Relaxed structures from a DFT study of an adlayer of atomic C on Ir(211)

They can include metastable forms and reference structures, such as a clean host or a free molecule. Learned potentials proposed many of the starting structures, and made any amorphous part.

A slab (C12Ir72), relaxed in rev-vdW-DF2 with the first 36 atoms held:
84
Lattice="10.5678 0 0 -2.1136 10.3543 0 0 0 25" pbc="T T F"
Ir 9.511 0.863 6
Ir 7.397 2.589 6
Ir 5.284 4.314 6
Ir 3.17 6.04 6
Ir 1.057 7.766 6
Ir -1.057 9.492 6
Ir 3.523 0 6.788
Ir 1.409 1.726 6.788
Ir -0.705 3.451 6.788
Ir 7.75 5.177 6.788
Ir 5.636 6.903 6.788
Ir 3.523 8.629 6.788
Ir 5.988 0.863 7.575
Ir 3.875 2.589 7.575
Ir 1.761 4.314 7.575
Ir -0.352 6.04 7.575
Ir 8.102 7.766 7.575
Ir 5.988 9.492 7.575
Ir 0 0 8.363
Ir 8.454 1.726 8.363
Ir 6.341 3.451 8.363
Ir 4.227 5.177 8.363
Ir 2.114 6.903 8.363
Ir 0 8.629 8.363
Ir 2.466 0.863 9.151
Ir 0.352 2.589 9.151
Ir 8.806 4.314 9.151
Ir 6.693 6.04 9.151
Ir 4.579 7.766 9.151
Ir 2.466 9.492 9.151
Ir 7.045 0 9.938
Ir 4.932 1.726 9.938
Ir 2.818 3.451 9.938
Ir 0.705 5.177 9.938
Ir -1.409 6.903 9.938
Ir 7.045 8.629 9.938
Ir 9.521 0.875 10.667
Ir 7.407 2.599 10.659
Ir 5.291 4.325 10.666
Ir 3.179 6.049 10.666
Ir 1.065 7.777 10.659
Ir -1.047 9.503 10.666
Ir 3.528 0.009 11.506
Ir 1.419 1.739 11.524
Ir -0.696 3.459 11.506
Ir 7.756 5.175 11.495
Ir 5.636 6.902 11.502
Ir 3.52 8.635 11.495
Ir 5.994 0.866 12.209
Ir -0.35 6.046 12.209
Ir 8.098 7.76 12.202
Ir 5.984 9.486 12.202
Ir 3.877 2.585 12.25
Ir 1.758 4.316 12.25
Ir 8.423 1.699 13.115
Ir 6.348 3.438 13.095
Ir 4.206 5.151 13.115
Ir 2.098 6.907 13.095
Ir -0.019 8.593 13.114
Ir 8.43 10.324 13.087
Ir 2.461 0.885 14.04
Ir 0.374 2.588 14.04
Ir 8.779 4.304 14.247
Ir 6.7 6.053 14.182
Ir 4.589 7.775 14.179
Ir 2.461 9.463 14.247
C 9.724 1.085 14.603
C 7.549 2.779 14.644
C 5.482 4.518 14.582
C 3.329 6.275 14.581
C 1.213 7.952 14.644
C -0.881 9.746 14.603
C 4.184 1.007 14.931
Ir 6.242 1.265 14.897
C 0.149 4.299 14.931
Ir -0.009 6.37 14.898
Ir 8.437 8.16 14.888
Ir 6.307 9.896 14.888
Ir 4.187 3.012 15.014
Ir 2.113 4.704 15.014
C 8.589 6.158 14.981
C 6.455 7.905 14.953
C 4.315 9.646 14.981
C 3.098 3.795 16.307

A slab (C14Ir72), relaxed in rev-vdW-DF2 with the first 36 atoms held:
86
Lattice="10.5678 0 0 -2.1136 10.3543 0 0 0 25" pbc="T T F"
Ir 9.511 0.863 6
Ir 7.397 2.589 6
Ir 5.284 4.314 6
Ir 3.17 6.04 6
Ir 1.057 7.766 6
Ir -1.057 9.492 6
Ir 3.523 0 6.788
Ir 1.409 1.726 6.788
Ir -0.705 3.451 6.788
Ir 7.75 5.177 6.788
Ir 5.636 6.903 6.788
Ir 3.523 8.629 6.788
Ir 5.988 0.863 7.575
Ir 3.875 2.589 7.575
Ir 1.761 4.314 7.575
Ir -0.352 6.04 7.575
Ir 8.102 7.766 7.575
Ir 5.988 9.492 7.575
Ir 0 0 8.363
Ir 8.454 1.726 8.363
Ir 6.341 3.451 8.363
Ir 4.227 5.177 8.363
Ir 2.114 6.903 8.363
Ir 0 8.629 8.363
Ir 2.466 0.863 9.151
Ir 0.352 2.589 9.151
Ir 8.806 4.314 9.151
Ir 6.693 6.04 9.151
Ir 4.579 7.766 9.151
Ir 2.466 9.492 9.151
Ir 7.045 0 9.938
Ir 4.932 1.726 9.938
Ir 2.818 3.451 9.938
Ir 0.705 5.177 9.938
Ir -1.409 6.903 9.938
Ir 7.045 8.629 9.938
Ir 9.505 0.85 10.672
Ir 7.394 2.578 10.684
Ir 5.298 4.303 10.677
Ir 3.17 6.036 10.684
Ir 1.062 7.778 10.7
Ir -1.069 9.494 10.697
Ir 3.524 0.012 11.477
Ir 1.404 1.761 11.543
Ir -0.71 3.485 11.532
Ir 7.745 5.159 11.472
Ir 5.628 6.888 11.481
Ir 3.525 8.623 11.491
Ir -0.336 6.053 12.224
Ir 3.883 2.544 12.256
Ir 1.748 4.328 12.339
Ir 8.146 7.712 12.329
Ir 5.952 9.409 12.297
Ir 5.977 0.825 12.368
Ir 8.476 1.783 13.044
Ir 6.359 3.388 12.989
Ir 4.232 5.125 12.966
Ir 2.093 6.892 13.038
Ir 0.001 8.661 13.013
Ir 0.095 0.065 13.164
C 1.141 1.696 13.576
C 9.572 3.373 13.558
C 8.826 0.041 13.946
Ir 2.46 9.473 14.027
Ir 6.608 5.837 14.064
C 8.292 6.973 14.165
C 2.034 4.631 14.31
Ir 4.559 7.661 14.321
C 5.91 0.61 14.407
Ir 2.76 1.023 14.53
Ir 9.084 5.05 14.552
Ir 0.67 3.263 14.655
C 7.097 4.047 14.787
C 4.743 5.665 14.833
C 0.602 9.377 14.828
C 2.64 7.667 14.866
Ir 7.294 8.588 15.007
Ir 3.619 3.998 15.288
Ir 5.933 2.428 15.374
Ir -0.583 7.698 15.402
Ir 7.603 0.4 15.453
C 4.037 2.093 15.525
Ir 1.661 6.059 15.61
C 5.368 8.854 15.565
C -0.199 5.742 15.829
C 8.586 8.404 16.378

A slab (C14Ir72), relaxed in rev-vdW-DF2 with the first 36 atoms held:
86
Lattice="10.5678 0 0 -2.1136 10.3543 0 0 0 25" pbc="T T F"
Ir 9.511 0.863 6
Ir 7.397 2.589 6
Ir 5.284 4.314 6
Ir 3.17 6.04 6
Ir 1.057 7.766 6
Ir -1.057 9.492 6
Ir 3.523 0 6.788
Ir 1.409 1.726 6.788
Ir -0.705 3.451 6.788
Ir 7.75 5.177 6.788
Ir 5.636 6.903 6.788
Ir 3.523 8.629 6.788
Ir 5.988 0.863 7.575
Ir 3.875 2.589 7.575
Ir 1.761 4.314 7.575
Ir -0.352 6.04 7.575
Ir 8.102 7.766 7.575
Ir 5.988 9.492 7.575
Ir 0 0 8.363
Ir 8.454 1.726 8.363
Ir 6.341 3.451 8.363
Ir 4.227 5.177 8.363
Ir 2.114 6.903 8.363
Ir 0 8.629 8.363
Ir 2.466 0.863 9.151
Ir 0.352 2.589 9.151
Ir 8.806 4.314 9.151
Ir 6.693 6.04 9.151
Ir 4.579 7.766 9.151
Ir 2.466 9.492 9.151
Ir 7.045 0 9.938
Ir 4.932 1.726 9.938
Ir 2.818 3.451 9.938
Ir 0.705 5.177 9.938
Ir -1.409 6.903 9.938
Ir 7.045 8.629 9.938
Ir 9.524 0.856 10.667
Ir 7.393 2.582 10.673
Ir 5.288 4.303 10.671
Ir 3.175 6.045 10.661
Ir 1.057 7.775 10.695
Ir -1.082 9.508 10.713
Ir 1.404 1.739 11.448
Ir 3.52 0.006 11.483
Ir 7.756 5.149 11.481
Ir 5.62 6.877 11.484
Ir 3.527 8.618 11.493
Ir -0.663 3.463 11.619
Ir -0.343 6.041 12.236
Ir 5.971 0.818 12.343
Ir 1.781 4.339 12.313
Ir 8.122 7.708 12.316
Ir 5.956 9.398 12.298
Ir 3.843 2.54 12.373
Ir 8.459 1.761 12.992
Ir 6.371 3.384 12.964
Ir 4.189 5.165 12.964
Ir 2.078 6.888 13.02
Ir -0.032 8.635 12.999
Ir 0.139 0.17 13.247
C 9.561 3.326 13.626
C 8.835 0.047 13.932
Ir 2.436 9.425 14.046
Ir 6.495 5.826 14.1
C 8.172 6.971 14.148
C 1.803 4.359 14.304
C 5.863 0.602 14.373
Ir 2.606 0.965 14.353
C 3.939 2.471 14.4
Ir 4.51 7.685 14.383
C 0.773 1.532 14.465
Ir 8.909 4.999 14.549
C 6.954 3.995 14.817
C 0.527 9.341 14.802
C 4.62 5.694 14.858
C 2.569 7.6 14.877
Ir 7.215 8.594 15.031
Ir 0.371 3.308 15.081
Ir 5.72 2.445 15.321
Ir 7.551 0.445 15.383
Ir 3.51 4.142 15.397
Ir -0.666 7.645 15.367
Ir 1.534 5.981 15.507
C 5.302 8.904 15.626
C -0.32 5.644 15.787
C 8.526 8.368 16.368

A slab (C14Ir72), relaxed in rev-vdW-DF2 with the first 36 atoms held:
86
Lattice="10.5678 0 0 -2.1136 10.3543 0 0 0 25" pbc="T T F"
Ir 9.511 0.863 6
Ir 7.397 2.589 6
Ir 5.284 4.314 6
Ir 3.17 6.04 6
Ir 1.057 7.766 6
Ir -1.057 9.492 6
Ir 3.523 0 6.788
Ir 1.409 1.726 6.788
Ir -0.705 3.451 6.788
Ir 7.75 5.177 6.788
Ir 5.636 6.903 6.788
Ir 3.523 8.629 6.788
Ir 5.988 0.863 7.575
Ir 3.875 2.589 7.575
Ir 1.761 4.314 7.575
Ir -0.352 6.04 7.575
Ir 8.102 7.766 7.575
Ir 5.988 9.492 7.575
Ir 0 0 8.363
Ir 8.454 1.726 8.363
Ir 6.341 3.451 8.363
Ir 4.227 5.177 8.363
Ir 2.114 6.903 8.363
Ir 0 8.629 8.363
Ir 2.466 0.863 9.151
Ir 0.352 2.589 9.151
Ir 8.806 4.314 9.151
Ir 6.693 6.04 9.151
Ir 4.579 7.766 9.151
Ir 2.466 9.492 9.151
Ir 7.045 0 9.938
Ir 4.932 1.726 9.938
Ir 2.818 3.451 9.938
Ir 0.705 5.177 9.938
Ir -1.409 6.903 9.938
Ir 7.045 8.629 9.938
Ir 9.508 0.857 10.678
Ir 7.397 2.579 10.69
Ir 5.3 4.305 10.675
Ir 3.163 6.046 10.686
Ir 1.065 7.773 10.704
Ir -1.066 9.493 10.698
Ir 3.526 0.007 11.471
Ir 1.402 1.755 11.53
Ir -0.703 3.471 11.544
Ir 7.741 5.15 11.471
Ir 5.628 6.903 11.488
Ir 3.532 8.616 11.509
Ir 1.751 4.326 12.224
Ir -0.328 6.039 12.234
Ir 3.875 2.539 12.276
Ir 8.146 7.715 12.305
Ir 5.971 9.439 12.295
Ir 5.983 0.819 12.369
Ir 4.187 5.13 12.921
Ir 6.35 3.389 13
Ir 0.006 8.643 12.997
Ir 8.496 1.823 13.079
Ir 2.063 6.823 13.076
Ir 0.132 0.094 13.19
C 1.185 1.741 13.579
C 9.71 3.362 13.615
C 8.859 0.08 13.966
Ir 6.628 5.829 14.039
Ir 2.46 9.417 14.034
C 8.276 6.997 14.137
Ir 4.497 7.588 14.305
C 5.941 0.556 14.378
Ir 2.781 0.966 14.513
Ir 9.095 5.051 14.547
Ir 0.922 3.423 14.55
C 7.137 4.037 14.783
C 4.75 5.595 14.768
C 0.6 9.341 14.834
C 2.578 7.595 14.91
Ir 7.179 8.591 14.936
Ir 3.789 3.764 15.069
Ir 6.052 2.366 15.405
Ir -0.771 7.876 15.4
Ir 7.584 0.314 15.479
C 4.176 1.877 15.488
C 5.257 8.797 15.551
C 2.262 4.587 15.674
Ir 1.325 6.173 15.658
C -0.545 5.978 15.977
C 8.38 8.556 16.395

A slab (C16Ir72), relaxed in rev-vdW-DF2 with the first 36 atoms held:
88
Lattice="10.5678 0 0 -2.1136 10.3543 0 0 0 25" pbc="T T F"
Ir 9.511 0.863 6
Ir 7.397 2.589 6
Ir 5.284 4.314 6
Ir 3.17 6.04 6
Ir 1.057 7.766 6
Ir -1.057 9.492 6
Ir 3.523 0 6.788
Ir 1.409 1.726 6.788
Ir -0.705 3.451 6.788
Ir 7.75 5.177 6.788
Ir 5.636 6.903 6.788
Ir 3.523 8.629 6.788
Ir 5.988 0.863 7.575
Ir 3.875 2.589 7.575
Ir 1.761 4.314 7.575
Ir -0.352 6.04 7.575
Ir 8.102 7.766 7.575
Ir 5.988 9.492 7.575
Ir 0 0 8.363
Ir 8.454 1.726 8.363
Ir 6.341 3.451 8.363
Ir 4.227 5.177 8.363
Ir 2.114 6.903 8.363
Ir 0 8.629 8.363
Ir 2.466 0.863 9.151
Ir 0.352 2.589 9.151
Ir 8.806 4.314 9.151
Ir 6.693 6.04 9.151
Ir 4.579 7.766 9.151
Ir 2.466 9.492 9.151
Ir 7.045 0 9.938
Ir 4.932 1.726 9.938
Ir 2.818 3.451 9.938
Ir 0.705 5.177 9.938
Ir -1.409 6.903 9.938
Ir 7.045 8.629 9.938
Ir 9.505 0.851 10.698
Ir 7.406 2.582 10.702
Ir 5.291 4.31 10.696
Ir 3.176 6.047 10.659
Ir 1.043 7.769 10.713
Ir -1.064 9.486 10.728
Ir 9.86 3.443 11.432
Ir 3.502 0.001 11.483
Ir 1.394 1.714 11.452
Ir 7.757 5.174 11.492
Ir 5.619 6.904 11.489
Ir 3.519 8.602 11.469
Ir -0.384 6.035 12.23
Ir 5.972 0.87 12.261
Ir 3.854 2.532 12.254
Ir 1.677 4.215 12.27
Ir 5.941 9.453 12.318
Ir 8.107 7.777 12.392
Ir 6.353 3.407 13.01
Ir 4.222 5.117 13.026
Ir 2.093 6.886 13.04
Ir -0.005 8.632 13.066
Ir 0.197 0.095 13.204
Ir 8.562 1.901 13.167
C 8.932 0.094 13.91
C 2.387 5.019 13.923
Ir 6.558 5.947 14.019
Ir 2.497 9.389 13.995
C 5.665 0.716 14.202
C 7.566 7.6 14.223
C 1.264 1.333 14.282
Ir 8.934 4.773 14.296
C 9.557 2.946 14.432
Ir 3.183 1.183 14.616
Ir 4.588 7.684 14.57
Ir 0.868 3.179 14.673
C 6.991 4.104 14.769
C 0.684 9.491 14.826
C 4.779 5.716 14.942
C 2.622 7.571 14.917
Ir 7.36 0.212 15.242
C -0.556 6.013 15.271
Ir 3.526 4.101 15.443
Ir 5.77 2.433 15.455
Ir 1.418 5.93 15.503
Ir 7.545 9.046 15.528
Ir -0.413 7.964 15.631
C 5.629 8.692 15.805
C 3.865 2.243 16.038
C 1.619 4.093 16.234
C 6.998 1.56 16.552
C -1.721 8.447 16.782

A slab (C16Ir72), relaxed in rev-vdW-DF2 with the first 36 atoms held:
88
Lattice="10.5678 0 0 -2.1136 10.3543 0 0 0 25" pbc="T T F"
Ir 9.511 0.863 6
Ir 7.397 2.589 6
Ir 5.284 4.314 6
Ir 3.17 6.04 6
Ir 1.057 7.766 6
Ir -1.057 9.492 6
Ir 3.523 0 6.788
Ir 1.409 1.726 6.788
Ir -0.705 3.451 6.788
Ir 7.75 5.177 6.788
Ir 5.636 6.903 6.788
Ir 3.523 8.629 6.788
Ir 5.988 0.863 7.575
Ir 3.875 2.589 7.575
Ir 1.761 4.314 7.575
Ir -0.352 6.04 7.575
Ir 8.102 7.766 7.575
Ir 5.988 9.492 7.575
Ir 0 0 8.363
Ir 8.454 1.726 8.363
Ir 6.341 3.451 8.363
Ir 4.227 5.177 8.363
Ir 2.114 6.903 8.363
Ir 0 8.629 8.363
Ir 2.466 0.863 9.151
Ir 0.352 2.589 9.151
Ir 8.806 4.314 9.151
Ir 6.693 6.04 9.151
Ir 4.579 7.766 9.151
Ir 2.466 9.492 9.151
Ir 7.045 0 9.938
Ir 4.932 1.726 9.938
Ir 2.818 3.451 9.938
Ir 0.705 5.177 9.938
Ir -1.409 6.903 9.938
Ir 7.045 8.629 9.938
Ir 9.505 0.857 10.691
Ir 7.407 2.572 10.707
Ir 5.295 4.312 10.69
Ir 3.177 6.045 10.652
Ir 1.051 7.765 10.696
Ir -1.066 9.481 10.709
Ir 1.39 1.71 11.448
Ir 3.501 0.001 11.469
Ir 9.847 3.445 11.458
Ir 7.757 5.185 11.489
Ir 5.623 6.904 11.493
Ir 3.525 8.603 11.459
Ir 5.955 0.847 12.269
Ir 3.846 2.521 12.257
Ir 1.666 4.199 12.261
Ir 5.938 9.445 12.322
Ir -0.355 6.074 12.378
Ir 8.1 7.792 12.377
Ir 6.322 3.378 13.002
Ir 4.221 5.103 13.021
Ir 2.147 6.9 13.016
Ir 0.013 8.675 13.023
Ir 0.198 0.082 13.195
Ir 8.527 1.797 13.151
C 8.947 0.008 13.947
C 2.393 5.005 13.884
Ir 6.529 5.904 14.04
Ir 2.487 9.378 14.01
Ir 8.851 4.539 14.115
C 5.686 0.681 14.216
C 7.529 7.555 14.195
C 1.25 1.338 14.263
C 9.493 2.768 14.518
C -0.433 6.037 14.5
Ir 3.158 1.172 14.626
Ir 4.567 7.652 14.621
Ir 0.781 3.167 14.698
C 6.972 4.043 14.769
C 0.657 9.496 14.826
C 2.603 7.552 14.932
C 4.752 5.679 14.959
Ir 7.363 0.203 15.283
Ir 3.489 4.06 15.429
Ir 1.41 5.882 15.439
Ir 5.742 2.391 15.465
Ir -0.352 7.867 15.492
Ir 7.499 8.959 15.532
C 5.591 8.674 15.87
C 3.84 2.212 16.061
C 1.581 4.089 16.229
C 6.987 1.547 16.584
C 8.863 8.161 16.626

A slab (C16Ir72), relaxed in rev-vdW-DF2 with the first 36 atoms held:
88
Lattice="10.5678 0 0 -2.1136 10.3543 0 0 0 25" pbc="T T F"
Ir 9.511 0.863 6
Ir 7.397 2.589 6
Ir 5.284 4.314 6
Ir 3.17 6.04 6
Ir 1.057 7.766 6
Ir -1.057 9.492 6
Ir 3.523 0 6.788
Ir 1.409 1.726 6.788
Ir -0.705 3.451 6.788
Ir 7.75 5.177 6.788
Ir 5.636 6.903 6.788
Ir 3.523 8.629 6.788
Ir 5.988 0.863 7.575
Ir 3.875 2.589 7.575
Ir 1.761 4.314 7.575
Ir -0.352 6.04 7.575
Ir 8.102 7.766 7.575
Ir 5.988 9.492 7.575
Ir 0 0 8.363
Ir 8.454 1.726 8.363
Ir 6.341 3.451 8.363
Ir 4.227 5.177 8.363
Ir 2.114 6.903 8.363
Ir 0 8.629 8.363
Ir 2.466 0.863 9.151
Ir 0.352 2.589 9.151
Ir 8.806 4.314 9.151
Ir 6.693 6.04 9.151
Ir 4.579 7.766 9.151
Ir 2.466 9.492 9.151
Ir 7.045 0 9.938
Ir 4.932 1.726 9.938
Ir 2.818 3.451 9.938
Ir 0.705 5.177 9.938
Ir -1.409 6.903 9.938
Ir 7.045 8.629 9.938
Ir 9.497 0.866 10.678
Ir 7.412 2.57 10.705
Ir 5.292 4.321 10.7
Ir 3.177 6.043 10.657
Ir 1.048 7.753 10.7
Ir -1.059 9.475 10.692
Ir -0.706 3.459 11.452
Ir 7.753 5.19 11.468
Ir 5.619 6.911 11.491
Ir 3.519 8.608 11.467
Ir 1.393 10.35 11.471
Ir 1.407 1.698 11.571
Ir 3.879 2.558 12.213
Ir 1.686 4.222 12.249
Ir 5.949 0.871 12.279
Ir 5.917 9.479 12.34
Ir -0.37 6.061 12.397
Ir 8.09 7.772 12.372
Ir 6.332 3.416 12.986
Ir 2.141 6.868 13.018
Ir -0.022 8.668 13.022
Ir 0.059 0.002 13.065
Ir 4.187 5.077 13.098
Ir 8.638 1.899 13.237
C 1.371 1.408 13.641
C 2.365 4.957 13.944
C 8.91 0.088 14.007
Ir 6.5 5.972 14.015
Ir 2.393 9.314 14.041
Ir 8.778 4.484 14.086
C 5.43 0.731 14.182
C 7.541 7.579 14.21
C 9.937 2.973 14.303
Ir 3.169 1.148 14.506
C -0.464 5.985 14.475
Ir 4.522 7.691 14.538
Ir 1.239 3.099 14.743
C 6.954 4.112 14.78
C 0.545 9.469 14.824
C 2.552 7.506 14.944
C 4.813 5.78 15.042
Ir 7.187 0.147 15.112
Ir 5.691 2.529 15.395
Ir 1.355 5.868 15.476
Ir -0.422 7.828 15.497
Ir 7.496 9.009 15.528
Ir 3.562 4.313 15.732
C 3.748 2.394 15.81
C 5.589 8.691 15.75
C 6.703 1.42 16.46
C 1.708 4.284 16.478
C 8.805 8.165 16.645

A slab (C18Ir72), relaxed in rev-vdW-DF2 with the first 36 atoms held:
90
Lattice="10.5678 0 0 -2.1136 10.3543 0 0 0 25" pbc="T T F"
Ir 9.511 0.863 6
Ir 7.397 2.589 6
Ir 5.284 4.314 6
Ir 3.17 6.04 6
Ir 1.057 7.766 6
Ir -1.057 9.492 6
Ir 3.523 0 6.788
Ir 1.409 1.726 6.788
Ir -0.705 3.451 6.788
Ir 7.75 5.177 6.788
Ir 5.636 6.903 6.788
Ir 3.523 8.629 6.788
Ir 5.988 0.863 7.575
Ir 3.875 2.589 7.575
Ir 1.761 4.314 7.575
Ir -0.352 6.04 7.575
Ir 8.102 7.766 7.575
Ir 5.988 9.492 7.575
Ir 0 0 8.363
Ir 8.454 1.726 8.363
Ir 6.341 3.451 8.363
Ir 4.227 5.177 8.363
Ir 2.114 6.903 8.363
Ir 0 8.629 8.363
Ir 2.466 0.863 9.151
Ir 0.352 2.589 9.151
Ir 8.806 4.314 9.151
Ir 6.693 6.04 9.151
Ir 4.579 7.766 9.151
Ir 2.466 9.492 9.151
Ir 7.045 0 9.938
Ir 4.932 1.726 9.938
Ir 2.818 3.451 9.938
Ir 0.705 5.177 9.938
Ir -1.409 6.903 9.938
Ir 7.045 8.629 9.938
Ir 9.5 0.853 10.683
Ir 7.403 2.583 10.698
Ir 5.284 4.319 10.688
Ir 3.156 6.034 10.692
Ir 1.039 7.755 10.703
Ir -1.062 9.471 10.681
Ir 5.614 6.891 11.434
Ir 3.497 8.616 11.425
Ir 1.404 10.327 11.445
Ir 1.438 1.726 11.496
Ir 9.855 3.428 11.453
Ir 7.733 5.153 11.451
Ir 5.94 0.783 12.272
Ir 3.853 2.549 12.27
Ir 1.685 4.264 12.307
Ir -0.453 5.925 12.322
Ir 8.008 7.635 12.307
Ir 5.894 9.37 12.328
Ir 0.067 0.059 13.092
Ir 6.455 3.579 13.139
Ir 8.637 1.88 13.216
Ir 4.335 5.423 13.172
Ir 2.183 7.111 13.176
Ir 0.112 8.829 13.263
C 1.404 1.471 13.487
C 6.682 1.657 13.885
C 4.52 3.504 13.868
C 2.371 5.225 13.884
C 0.272 6.888 13.893
C 8.752 8.555 13.893
C 6.673 10.242 13.908
C 1.077 10.138 14.335
C 3.102 8.283 14.369
Ir 6.742 6.042 14.552
Ir 2.986 1.658 14.691
Ir 0.437 2.657 14.711
Ir 8.868 4.297 14.676
Ir 4.951 8.035 14.691
Ir 2.989 10.175 14.681
C 4.814 6.067 15.119
C 9.114 2.393 15.224
C 6.946 4.161 15.174
Ir -0.983 7.424 15.441
Ir 7.676 0.787 15.544
Ir 5.592 2.598 15.536
Ir 3.471 4.337 15.523
Ir 1.174 5.802 15.453
Ir 7.526 9.184 15.471
C 7.654 7.196 15.743
C 1.468 3.882 15.759
C -0.775 5.485 15.823
C 5.65 9.154 16.065
C 5.813 0.698 16.261
C 3.736 2.569 16.335

A slab (C18Ir72), relaxed in rev-vdW-DF2 with the first 36 atoms held:
90
Lattice="10.5678 0 0 -2.1136 10.3543 0 0 0 25" pbc="T T F"
Ir 9.511 0.863 6
Ir 7.397 2.589 6
Ir 5.284 4.314 6
Ir 3.17 6.04 6
Ir 1.057 7.766 6
Ir -1.057 9.492 6
Ir 3.523 0 6.788
Ir 1.409 1.726 6.788
Ir -0.705 3.451 6.788
Ir 7.75 5.177 6.788
Ir 5.636 6.903 6.788
Ir 3.523 8.629 6.788
Ir 5.988 0.863 7.575
Ir 3.875 2.589 7.575
Ir 1.761 4.314 7.575
Ir -0.352 6.04 7.575
Ir 8.102 7.766 7.575
Ir 5.988 9.492 7.575
Ir 0 0 8.363
Ir 8.454 1.726 8.363
Ir 6.341 3.451 8.363
Ir 4.227 5.177 8.363
Ir 2.114 6.903 8.363
Ir 0 8.629 8.363
Ir 2.466 0.863 9.151
Ir 0.352 2.589 9.151
Ir 8.806 4.314 9.151
Ir 6.693 6.04 9.151
Ir 4.579 7.766 9.151
Ir 2.466 9.492 9.151
Ir 7.045 0 9.938
Ir 4.932 1.726 9.938
Ir 2.818 3.451 9.938
Ir 0.705 5.177 9.938
Ir -1.409 6.903 9.938
Ir 7.045 8.629 9.938
Ir 9.503 0.849 10.694
Ir 7.393 2.572 10.695
Ir 5.285 4.307 10.691
Ir 3.163 6.039 10.691
Ir 1.041 7.758 10.695
Ir -1.069 9.481 10.694
Ir 9.855 3.425 11.442
Ir 7.743 5.154 11.434
Ir 5.617 6.879 11.421
Ir 3.501 8.617 11.434
Ir 1.385 10.34 11.443
Ir 1.396 1.71 11.484
Ir 3.84 2.526 12.241
Ir 1.707 4.267 12.241
Ir 5.913 0.754 12.32
Ir -0.444 5.944 12.32
Ir 7.982 7.634 12.316
Ir 5.883 9.347 12.316
Ir 8.573 1.808 13.146
Ir 4.389 5.376 13.148
Ir 0.056 8.762 13.146
Ir 0.106 0.131 13.2
Ir 6.581 3.667 13.214
Ir 2.276 7.181 13.214
C 4.628 3.44 13.818
C 2.444 5.222 13.818
C 6.686 1.672 13.885
C 0.3 6.886 13.885
C 8.715 8.566 13.888
C 6.65 10.253 13.888
C 1.204 1.475 14.097
C 9.599 2.977 14.254
C 0.996 10.001 14.253
Ir 3.079 1.534 14.616
Ir 0.887 3.325 14.616
Ir 9.008 4.738 14.658
Ir 6.731 6.112 14.653
Ir 4.641 7.819 14.654
Ir 2.84 9.774 14.657
C 7.107 4.204 15.144
C 2.697 7.805 15.144
C 4.826 5.911 15.2
Ir 7.543 0.589 15.442
Ir -0.932 7.509 15.442
Ir 7.493 9.178 15.443
Ir 5.625 2.565 15.506
Ir 3.513 4.303 15.49
Ir 1.387 6.024 15.507
C 7.678 7.247 15.832
C 5.564 8.973 15.832
C 5.662 0.575 15.999
C -0.57 5.663 15.999
C 3.757 2.44 16.227
C 1.638 4.169 16.227

A slab (C18Ir72), relaxed in rev-vdW-DF2 with the first 36 atoms held:
90
Lattice="10.5678 0 0 -2.1136 10.3543 0 0 0 25" pbc="T T F"
Ir 9.511 0.863 6
Ir 7.397 2.589 6
Ir 5.284 4.314 6
Ir 3.17 6.04 6
Ir 1.057 7.766 6
Ir -1.057 9.492 6
Ir 3.523 0 6.788
Ir 1.409 1.726 6.788
Ir -0.705 3.451 6.788
Ir 7.75 5.177 6.788
Ir 5.636 6.903 6.788
Ir 3.523 8.629 6.788
Ir 5.988 0.863 7.575
Ir 3.875 2.589 7.575
Ir 1.761 4.314 7.575
Ir -0.352 6.04 7.575
Ir 8.102 7.766 7.575
Ir 5.988 9.492 7.575
Ir 0 0 8.363
Ir 8.454 1.726 8.363
Ir 6.341 3.451 8.363
Ir 4.227 5.177 8.363
Ir 2.114 6.903 8.363
Ir 0 8.629 8.363
Ir 2.466 0.863 9.151
Ir 0.352 2.589 9.151
Ir 8.806 4.314 9.151
Ir 6.693 6.04 9.151
Ir 4.579 7.766 9.151
Ir 2.466 9.492 9.151
Ir 7.045 0 9.938
Ir 4.932 1.726 9.938
Ir 2.818 3.451 9.938
Ir 0.705 5.177 9.938
Ir -1.409 6.903 9.938
Ir 7.045 8.629 9.938
Ir 9.503 0.851 10.689
Ir 7.395 2.57 10.695
Ir 5.288 4.309 10.686
Ir 3.164 6.043 10.686
Ir 1.038 7.76 10.695
Ir -1.068 9.482 10.689
Ir 9.854 3.426 11.445
Ir 7.741 5.149 11.433
Ir 5.614 6.875 11.416
Ir 3.496 8.614 11.433
Ir 1.386 10.339 11.445
Ir 1.406 1.722 11.58
Ir 3.863 2.541 12.231
Ir 1.717 4.293 12.231
Ir 5.911 0.749 12.323
Ir -0.448 5.942 12.323
Ir 7.973 7.617 12.32
Ir 5.868 9.335 12.321
Ir 0.061 0.078 13.148
Ir 4.385 5.375 13.143
Ir 8.57 1.798 13.154
Ir 6.577 3.656 13.209
Ir 2.262 7.178 13.21
Ir 0.045 8.759 13.154
C 1.258 1.546 13.762
C 4.625 3.443 13.826
C 2.444 5.224 13.826
C 6.682 1.665 13.891
C 0.29 6.884 13.891
C 8.697 8.552 13.898
C 6.636 10.235 13.898
C 9.603 2.923 14.3
C 0.937 9.998 14.302
Ir 3.085 1.542 14.571
Ir 0.889 3.335 14.57
Ir 9.006 4.701 14.652
Ir 6.727 6.096 14.653
Ir 4.623 7.814 14.654
Ir 2.799 9.768 14.652
C 7.1 4.191 15.148
C 2.681 7.799 15.148
C 4.823 5.912 15.199
Ir 7.53 0.579 15.448
Ir -0.943 7.497 15.449
Ir 5.609 2.555 15.509
Ir 3.507 4.3 15.483
Ir 1.376 6.01 15.509
Ir 7.479 9.164 15.457
C 7.668 7.232 15.837
C 5.548 8.963 15.838
C 5.642 0.558 15.985
C -0.587 5.643 15.986
C 3.729 2.425 16.206
C 1.625 4.142 16.206
